Relaxed structures from a DFT study of Pt on Ge's site at the perfect screw dislocation in Ge (Fd-3m)

They can include metastable forms and reference structures, such as a clean host or a free molecule. Learned potentials proposed many of the starting structures, and made any amorphous part.

The defect in the dipole's cell (Ge575Pt, charge +2), relaxed in r2SCAN:
576
Lattice="21.2816 -19.7002 2.0054 20.7081 19.7002 -2.014 0 0 16.0607" pbc="T T T"
Ge 30.175 10.25 -1.001
Ge 27.843 9.471 -0.776
Ge 13.864 6.904 -0.667
Ge 13.869 9.364 -0.736
Ge 25.529 6.189 -0.57
Ge 16.187 10.204 -0.591
Ge 23.175 10.283 -0.575
Ge 16.184 12.666 -0.554
Ge 25.487 13.59 -0.611
Ge 18.554 6.138 -0.498
Ge 20.869 6.979 -0.487
Ge 20.857 9.442 -0.531
Ge 23.167 12.748 -0.518
Ge 18.497 13.506 -0.476
Ge 18.587 3.677 -0.349
Ge 18.473 15.967 -0.331
Ge 20.777 16.822 -0.312
Ge 14.187 -0.472 0.047
Ge 33.699 0.333 0.017
Ge 16.447 0.378 -0.036
Ge 40.792 0.403 0.011
Ge 20.706 19.279 -0.044
Ge 5.832 0.474 0.087
Ge 25.763 -3.661 0.401
Ge 14.114 -2.937 0.377
Ge 30.26 0.453 0.418
Ge 5.712 2.924 0.378
Ge 36.071 3.628 0.424
Ge 28.088 -2.824 0.549
Ge 33.744 2.791 0.587
Ge 8.045 3.676 0.629
Ge 11.833 -3.873 0.672
Ge 8.045 6.157 0.73
Ge 11.826 -6.294 0.753
Ge 30.469 -6.95 0.857
Ge 31.358 6.967 0.885
Ge 10.36 9.428 0.999
Ge 31.357 9.431 0.958
Ge 9.471 -6.987 1.086
Ge 10.36 6.959 1.084
Ge 32.771 -6.108 1.185
Ge 29.014 6.238 1.194
Ge 12.691 10.215 1.214
Ge 32.751 -3.594 1.257
Ge 29.014 3.8 1.269
Ge 26.678 10.286 1.279
Ge 26.674 12.757 1.345
Ge 7.062 -2.772 1.439
Ge 12.75 2.799 1.4
Ge 15.049 6.105 1.387
Ge 24.362 7.006 1.448
Ge 17.361 9.4 1.433
Ge 24.351 9.47 1.416
Ge 15.01 13.489 1.439
Ge 15.069 3.642 1.544
Ge 22.044 6.168 1.527
Ge 17.369 6.939 1.483
Ge 19.678 10.24 1.475
Ge 19.667 12.702 1.525
Ge 21.98 13.545 1.513
Ge 4.749 -3.64 1.564
Ge 35.096 -2.919 1.592
Ge 26.723 2.909 1.578
Ge 10.751 -0.565 1.679
Ge 19.765 2.858 1.693
Ge 22.073 3.704 1.668
Ge 21.948 16.005 1.666
Ge 34.986 -0.467 1.945
Ge 26.702 0.446 1.901
Ge 17.544 -0.451 2.032
Ge 24.426 -0.399 1.977
Ge 2.281 0.439 1.992
Ge 12.969 0.372 1.963
Ge 19.848 0.401 1.976
Ge 37.307 0.384 2.013
Ge 6.969 -0.338 2.117
Ge 20.033 -16.84 2.29
Ge 22.339 -15.985 2.304
Ge 22.248 -3.693 2.299
Ge 17.597 -2.91 2.279
Ge 24.558 -2.845 2.343
Ge 22.321 -13.524 2.444
Ge 19.962 -6.996 2.445
Ge 15.288 -3.752 2.386
Ge 37.258 2.831 2.38
Ge 4.539 3.742 2.39
Ge 17.656 -12.766 2.491
Ge 24.636 -12.682 2.515
Ge 17.65 -10.299 2.54
Ge 24.638 -10.22 2.549
Ge 19.97 -9.46 2.493
Ge 15.302 -6.212 2.531
Ge 22.278 -6.154 2.452
Ge 15.333 -13.6 2.587
Ge 26.965 -6.916 2.618
Ge 10.622 -2.89 2.618
Ge 12.986 -9.498 2.745
Ge 26.955 -9.375 2.685
Ge 12.988 -7.045 2.747
Ge 29.326 -3.647 2.685
Ge 32.549 3.667 2.699
Ge 29.302 -6.12 2.809
Ge 9.197 3.011 2.763
Ge 32.547 6.131 2.826
Ge 9.098 0.601 3.05
Ge 30.126 0.608 3.032
Ge 30.176 10.266 3.021
Ge 33.973 -7.022 3.203
Ge 8.298 -6.128 3.164
Ge 30.2 3.02 3.237
Ge 11.546 6.117 3.162
Ge 8.311 -3.653 3.286
Ge 31.636 -2.868 3.34
Ge 11.55 3.646 3.31
Ge 13.869 6.936 3.348
Ge 27.855 7 3.268
Ge 13.862 9.404 3.276
Ge 27.848 9.467 3.26
Ge 16.187 10.214 3.422
Ge 23.171 10.275 3.438
Ge 25.481 13.577 3.392
Ge 18.545 6.131 3.515
Ge 25.53 6.195 3.452
Ge 20.863 6.973 3.523
Ge 20.853 9.436 3.482
Ge 16.179 12.675 3.459
Ge 23.163 12.739 3.494
Ge 18.493 13.515 3.539
Ge 36.278 -3.752 3.592
Ge 3.542 -2.836 3.63
Ge 16.262 2.819 3.61
Ge 25.553 3.735 3.582
Ge 38.584 -2.91 3.698
Ge 23.245 2.891 3.696
Ge 18.575 3.667 3.661
Ge 18.469 15.976 3.688
Ge 20.772 16.826 3.708
Ge 27.984 -0.34 3.894
Ge 38.534 -0.452 3.964
Ge 3.373 -0.392 3.992
Ge 21.023 -0.419 4.007
Ge 16.309 0.371 3.986
Ge 23.313 0.434 3.972
Ge 40.832 0.402 4.005
Ge 20.692 19.28 4.005
Ge 13.988 -0.487 4.097
Ge 33.98 0.38 4.072
Ge 5.631 0.46 4.067
Ge 23.517 -16.807 4.286
Ge 18.862 -16.024 4.333
Ge 18.77 -3.726 4.303
Ge 21.078 -2.876 4.277
Ge 18.795 -6.188 4.446
Ge 25.755 -3.639 4.418
Ge 14.111 -2.937 4.391
Ge 31.773 -0.57 4.361
Ge 5.708 2.924 4.394
Ge 18.836 -13.562 4.478
Ge 25.807 -13.5 4.525
Ge 21.152 -12.719 4.462
Ge 21.146 -10.255 4.504
Ge 23.464 -9.415 4.541
Ge 16.48 -7.024 4.526
Ge 23.461 -6.95 4.485
Ge 28.071 -2.781 4.535
Ge 36.068 3.649 4.45
Ge 14.17 -12.78 4.644
Ge 16.483 -9.486 4.564
Ge 25.78 -6.107 4.58
Ge 11.777 -3.686 4.648
Ge 33.75 2.808 4.605
Ge 28.128 -12.684 4.695
Ge 14.167 -10.323 4.705
Ge 28.131 -10.227 4.708
Ge 7.987 3.861 4.684
Ge 11.781 -6.166 4.754
Ge 7.999 6.28 4.762
Ge 30.47 -6.986 4.882
Ge 31.357 6.962 4.898
Ge 30.46 -9.447 4.959
Ge 10.364 9.426 5.018
Ge 31.356 9.427 4.97
Ge 9.465 -6.967 5.113
Ge 10.354 6.966 5.094
Ge 32.824 -6.295 5.211
Ge 29.038 6.165 5.246
Ge 32.837 -3.875 5.281
Ge 12.695 10.2 5.265
Ge 26.663 10.307 5.29
Ge 7.07 -2.814 5.422
Ge 12.76 2.763 5.447
Ge 29.039 3.694 5.351
Ge 15.046 6.096 5.399
Ge 17.359 9.4 5.447
Ge 24.345 9.47 5.431
Ge 26.658 12.766 5.362
Ge 22.036 6.17 5.54
Ge 17.368 6.935 5.499
Ge 24.352 7.007 5.464
Ge 19.679 10.24 5.49
Ge 19.669 12.705 5.538
Ge 15.014 13.481 5.465
Ge 21.986 13.548 5.527
Ge 4.752 -3.66 5.566
Ge 35.112 -2.94 5.606
Ge 26.713 2.92 5.602
Ge 15.077 3.625 5.563
Ge 9.063 0.553 5.693
Ge 19.756 2.859 5.702
Ge 22.063 3.708 5.678
Ge 21.956 16.012 5.68
Ge 26.823 0.469 5.899
Ge 17.542 -0.454 5.994
Ge 35.189 -0.48 5.976
Ge 6.847 -0.386 5.984
Ge 24.509 -0.388 5.999
Ge 19.828 0.401 5.96
Ge 37.443 0.374 6.035
Ge 12.851 0.327 6.127
Ge 2.282 0.435 6.063
Ge 20.046 -16.843 6.302
Ge 22.35 -15.994 6.317
Ge 22.253 -3.685 6.32
Ge 17.589 -2.911 6.285
Ge 15.283 -3.756 6.404
Ge 24.564 -2.837 6.368
Ge 37.277 2.82 6.384
Ge 4.537 3.74 6.404
Ge 22.328 -13.532 6.458
Ge 17.661 -12.753 6.51
Ge 24.642 -12.691 6.53
Ge 19.973 -9.453 6.512
Ge 19.965 -6.99 6.465
Ge 15.303 -6.216 6.538
Ge 22.281 -6.148 6.47
Ge 15.344 -13.59 6.615
Ge 17.655 -10.291 6.559
Ge 24.635 -10.231 6.563
Ge 26.954 -6.952 6.625
Ge 9.196 2.878 6.631
Ge 12.981 -9.492 6.731
Ge 26.96 -9.417 6.693
Ge 12.979 -7.031 6.713
Ge 29.273 -3.669 6.664
Ge 32.51 3.641 6.729
Ge 29.277 -6.139 6.814
Ge 10.625 -3.018 6.78
Ge 32.525 6.116 6.843
Ge 31.725 -0.629 6.968
Ge 30.174 10.257 7.034
Ge 10.721 -0.608 7.064
Ge 8.278 -6.125 7.19
Ge 31.625 -3.041 7.206
Ge 11.526 6.109 7.171
Ge 33.982 -7.048 7.278
Ge 8.272 -3.655 7.334
Ge 11.509 3.636 7.296
Ge 27.835 7.037 7.253
Ge 13.869 9.363 7.296
Ge 27.838 9.486 7.257
Ge 30.194 2.879 7.365
Ge 13.864 6.904 7.364
Ge 16.186 10.204 7.441
Ge 25.488 13.586 7.42
Ge 18.554 6.138 7.532
Ge 25.523 6.198 7.463
Ge 20.87 6.978 7.543
Ge 20.857 9.442 7.499
Ge 23.176 10.282 7.456
Ge 16.182 12.667 7.48
Ge 23.167 12.747 7.513
Ge 36.281 -3.762 7.608
Ge 3.56 -2.841 7.639
Ge 16.281 2.828 7.636
Ge 25.537 3.739 7.603
Ge 18.496 13.507 7.557
Ge 38.581 -2.912 7.723
Ge 23.23 2.894 7.706
Ge 18.589 3.677 7.682
Ge 18.47 15.969 7.704
Ge 20.773 16.822 7.723
Ge 33.845 0.312 7.918
Ge 38.528 -0.459 8.034
Ge 3.507 -0.392 8.021
Ge 20.979 -0.419 8.005
Ge 27.844 -0.394 8.019
Ge 16.452 0.38 7.994
Ge 23.277 0.434 7.951
Ge 40.805 0.402 8.048
Ge 20.692 19.277 8.005
Ge 14.191 -0.47 8.077
Ge 5.827 0.472 8.121
Ge 23.513 -16.805 8.314
Ge 18.87 -16.022 8.343
Ge 18.758 -3.723 8.315
Ge 21.064 -2.876 8.288
Ge 30.054 0.556 8.288
Ge 25.752 -3.665 8.432
Ge 14.115 -2.935 8.407
Ge 5.71 2.922 8.41
Ge 36.068 3.62 8.447
Ge 18.842 -13.562 8.49
Ge 21.154 -12.721 8.473
Ge 21.146 -10.26 8.517
Ge 16.468 -7.026 8.543
Ge 23.455 -6.96 8.501
Ge 18.785 -6.186 8.461
Ge 25.808 -13.501 8.55
Ge 16.475 -9.488 8.581
Ge 23.462 -9.421 8.555
Ge 25.773 -6.128 8.591
Ge 28.069 -2.825 8.572
Ge 33.755 2.752 8.575
Ge 14.15 -12.773 8.66
Ge 14.148 -10.304 8.719
Ge 11.834 -3.871 8.702
Ge 8.043 3.673 8.662
Ge 28.121 -12.666 8.762
Ge 28.125 -10.214 8.753
Ge 11.827 -6.292 8.784
Ge 8.043 6.152 8.763
Ge 30.462 -6.98 8.891
Ge 31.354 6.969 8.919
Ge 30.461 -9.444 8.974
Ge 10.358 9.42 9.034
Ge 31.359 9.432 8.989
Ge 9.472 -6.982 9.119
Ge 10.358 6.953 9.117
Ge 32.785 -6.199 9.233
Ge 29 6.274 9.242
Ge 32.787 -3.736 9.311
Ge 28.994 3.853 9.319
Ge 12.693 10.193 9.261
Ge 26.678 10.289 9.317
Ge 12.75 2.801 9.431
Ge 15.049 6.107 9.42
Ge 24.351 9.472 9.449
Ge 26.674 12.759 9.379
Ge 7.062 -2.773 9.47
Ge 17.37 6.939 9.514
Ge 24.361 7.009 9.484
Ge 17.361 9.401 9.464
Ge 19.678 10.24 9.507
Ge 15.006 13.483 9.475
Ge 21.98 13.544 9.544
Ge 4.748 -3.642 9.595
Ge 35.101 -2.94 9.613
Ge 26.713 2.92 9.608
Ge 15.07 3.643 9.576
Ge 22.044 6.168 9.561
Ge 19.667 12.702 9.557
Ge 10.753 -0.564 9.709
Ge 19.765 2.858 9.727
Ge 22.073 3.704 9.704
Ge 21.947 16.004 9.699
Ge 26.63 0.457 9.934
Ge 34.968 -0.494 9.951
Ge 24.375 -0.395 10.015
Ge 2.271 0.436 10.034
Ge 12.971 0.373 9.994
Ge 19.849 0.402 10.015
Ge 37.284 0.366 10.039
Ge 17.545 -0.449 10.066
Ge 6.969 -0.339 10.149
Ge 20.036 -16.841 10.323
Ge 22.34 -15.987 10.336
Ge 22.239 -3.696 10.329
Ge 17.598 -2.91 10.312
Ge 15.288 -3.751 10.417
Ge 24.542 -2.843 10.368
Ge 37.249 2.816 10.406
Ge 4.537 3.74 10.423
Ge 22.32 -13.527 10.476
Ge 17.655 -12.767 10.52
Ge 24.633 -12.688 10.546
Ge 19.968 -9.462 10.524
Ge 19.959 -6.998 10.476
Ge 22.273 -6.157 10.482
Ge 15.335 -13.609 10.615
Ge 17.65 -10.302 10.572
Ge 24.633 -10.226 10.579
Ge 26.953 -6.931 10.644
Ge 15.302 -6.211 10.562
Ge 10.624 -2.889 10.649
Ge 26.948 -9.386 10.714
Ge 29.306 -3.674 10.695
Ge 32.549 3.633 10.705
Ge 12.986 -9.496 10.776
Ge 12.988 -7.044 10.779
Ge 29.285 -6.139 10.832
Ge 9.197 3.01 10.794
Ge 32.546 6.103 10.845
Ge 30.114 0.565 10.895
Ge 9.1 0.601 11.08
Ge 30.177 10.265 11.053
Ge 8.299 -6.127 11.197
Ge 30.202 2.973 11.228
Ge 11.547 6.116 11.195
Ge 33.977 -7.053 11.256
Ge 8.313 -3.652 11.317
Ge 31.624 -2.936 11.296
Ge 11.55 3.644 11.343
Ge 27.855 7.007 11.319
Ge 13.863 9.398 11.319
Ge 27.848 9.472 11.303
Ge 13.871 6.932 11.387
Ge 25.482 13.577 11.425
Ge 18.546 6.13 11.546
Ge 25.531 6.196 11.488
Ge 20.854 9.435 11.513
Ge 16.188 10.213 11.456
Ge 23.171 10.275 11.471
Ge 16.178 12.674 11.494
Ge 23.164 12.738 11.526
Ge 36.27 -3.756 11.622
Ge 16.263 2.819 11.642
Ge 25.557 3.735 11.62
Ge 20.862 6.972 11.556
Ge 18.492 13.514 11.572
Ge 38.574 -2.912 11.734
Ge 3.542 -2.838 11.663
Ge 23.249 2.892 11.734
Ge 18.576 3.667 11.694
Ge 18.464 15.976 11.721
Ge 20.769 16.825 11.74
Ge 27.983 -0.331 11.866
Ge 38.474 -0.458 12.019
Ge 3.375 -0.393 12.025
Ge 16.31 0.371 12.02
Ge 23.312 0.436 12.027
Ge 20.684 19.28 12.034
Ge 13.989 -0.487 12.129
Ge 21.022 -0.417 12.054
Ge 33.866 0.321 12.067
Ge 40.79 0.396 12.054
Ge 5.632 0.461 12.099
Ge 23.514 -16.808 12.32
Ge 18.77 -3.727 12.336
Ge 21.077 -2.876 12.31
Ge 31.654 -0.681 12.296
Ge 18.852 -16.033 12.362
Ge 25.748 -3.637 12.434
Ge 14.112 -2.937 12.422
Ge 5.709 2.924 12.426
Ge 18.832 -13.569 12.508
Ge 21.148 -12.722 12.492
Ge 21.144 -10.258 12.535
Ge 23.459 -6.951 12.515
Ge 18.794 -6.189 12.478
Ge 28.058 -2.766 12.532
Ge 36.047 3.628 12.473
Ge 25.806 -13.502 12.557
Ge 16.481 -9.49 12.594
Ge 23.463 -9.416 12.571
Ge 16.478 -7.027 12.557
Ge 25.778 -6.105 12.605
Ge 33.732 2.768 12.621
Ge 14.165 -12.789 12.669
Ge 28.126 -12.686 12.727
Ge 14.166 -10.332 12.734
Ge 28.128 -10.228 12.738
Ge 11.777 -3.686 12.679
Ge 7.988 3.862 12.716
Ge 11.782 -6.166 12.785
Ge 8 6.282 12.793
Ge 30.462 -6.988 12.909
Ge 31.364 6.947 12.921
Ge 30.456 -9.448 12.991
Ge 10.364 9.431 13.049
Ge 31.358 9.415 12.996
Ge 9.466 -6.967 13.144
Ge 10.355 6.97 13.126
Ge 32.808 -6.296 13.25
Ge 32.811 -3.871 13.283
Ge 29.056 6.126 13.274
Ge 12.691 10.214 13.303
Ge 26.662 10.308 13.328
Ge 29.073 3.637 13.369
Ge 15.047 6.091 13.433
Ge 26.658 12.767 13.397
Ge 7.072 -2.814 13.452
Ge 12.76 2.761 13.478
Ge 17.368 6.933 13.531
Ge 24.352 7.006 13.498
Ge 17.361 9.398 13.478
Ge 24.346 9.469 13.464
Ge 19.679 10.239 13.52
Ge 15.012 13.485 13.498
Ge 4.754 -3.661 13.598
Ge 35.088 -2.952 13.633
Ge 26.734 2.909 13.632
Ge 15.077 3.622 13.595
Ge 22.037 6.17 13.573
Ge 19.671 12.703 13.568
Ge 21.987 13.548 13.557
Ge 9.066 0.553 13.722
Ge 19.757 2.859 13.736
Ge 22.065 3.708 13.713
Ge 21.959 16.012 13.708
Ge 26.897 0.461 13.932
Ge 17.541 -0.455 14.03
Ge 35.025 -0.504 14.039
Ge 6.851 -0.386 14.013
Ge 24.559 -0.385 14.038
Ge 19.827 0.401 14
Ge 2.278 0.437 14.093
Ge 37.33 0.356 14.098
Ge 12.849 0.326 14.158
Ge 20.034 -16.846 14.335
Ge 22.343 -15.995 14.349
Ge 17.59 -2.912 14.317
Ge 15.283 -3.758 14.435
Ge 22.26 -3.683 14.35
Ge 24.575 -2.836 14.397
Ge 37.25 2.811 14.416
Ge 4.538 3.745 14.434
Ge 22.326 -13.531 14.489
Ge 17.652 -12.762 14.538
Ge 19.97 -9.455 14.542
Ge 19.966 -6.991 14.495
Ge 22.283 -6.147 14.5
Ge 15.334 -13.606 14.641
Ge 24.644 -12.685 14.561
Ge 17.652 -10.297 14.588
Ge 24.641 -10.22 14.593
Ge 15.302 -6.218 14.568
Ge 26.97 -9.399 14.722
Ge 12.979 -7.035 14.742
Ge 26.966 -6.925 14.653
Ge 29.269 -3.605 14.66
Ge 9.197 2.877 14.661
Ge 12.98 -9.497 14.759
Ge 29.299 -6.098 14.842
Ge 10.624 -3.019 14.811
Pt 31.745 -0.445 14.825
Ge 32.539 3.644 14.752
Ge 32.534 6.117 14.872
Ge 31.611 -2.841 15.142
Ge 10.72 -0.609 15.094
Ge 8.277 -6.126 15.221
Ge 11.527 6.109 15.202
Ge 33.972 -7.026 15.315
Ge 11.509 3.636 15.326
Ge 27.845 7.014 15.274
Ge 8.273 -3.655 15.365
Ge 30.264 2.797 15.372
Ge 36.265 -3.756 15.641
Ge 25.55 3.728 15.631
Ge 3.563 -2.839 15.667
Ge 16.281 2.825 15.667
Ge 23.24 2.891 15.736
Ge 38.571 -2.914 15.755
Ge 3.513 -0.39 16.044
Ge 20.999 -0.418 16.037
Ge 23.307 0.431 15.982
Ge 38.506 -0.459 16.055
Ge 27.98 -0.395 16.061
Ge 23.512 -16.803 16.343
Ge 18.763 -3.722 16.346
Ge 21.071 -2.875 16.319
Ge 18.853 -16.033 16.374
Ge 18.833 -13.57 16.52
Ge 21.149 -12.724 16.503
Ge 21.145 -10.261 16.547
Ge 23.46 -6.956 16.53
Ge 18.786 -6.185 16.491
Ge 25.811 -13.495 16.58
Ge 16.476 -9.487 16.61
Ge 23.464 -9.419 16.585
Ge 16.47 -7.025 16.573
Ge 25.782 -6.123 16.623
Ge 14.154 -12.772 16.686
Ge 14.15 -10.304 16.747
Ge 28.125 -12.656 16.791
Ge 28.131 -10.199 16.782
Ge 30.468 -9.423 17.003
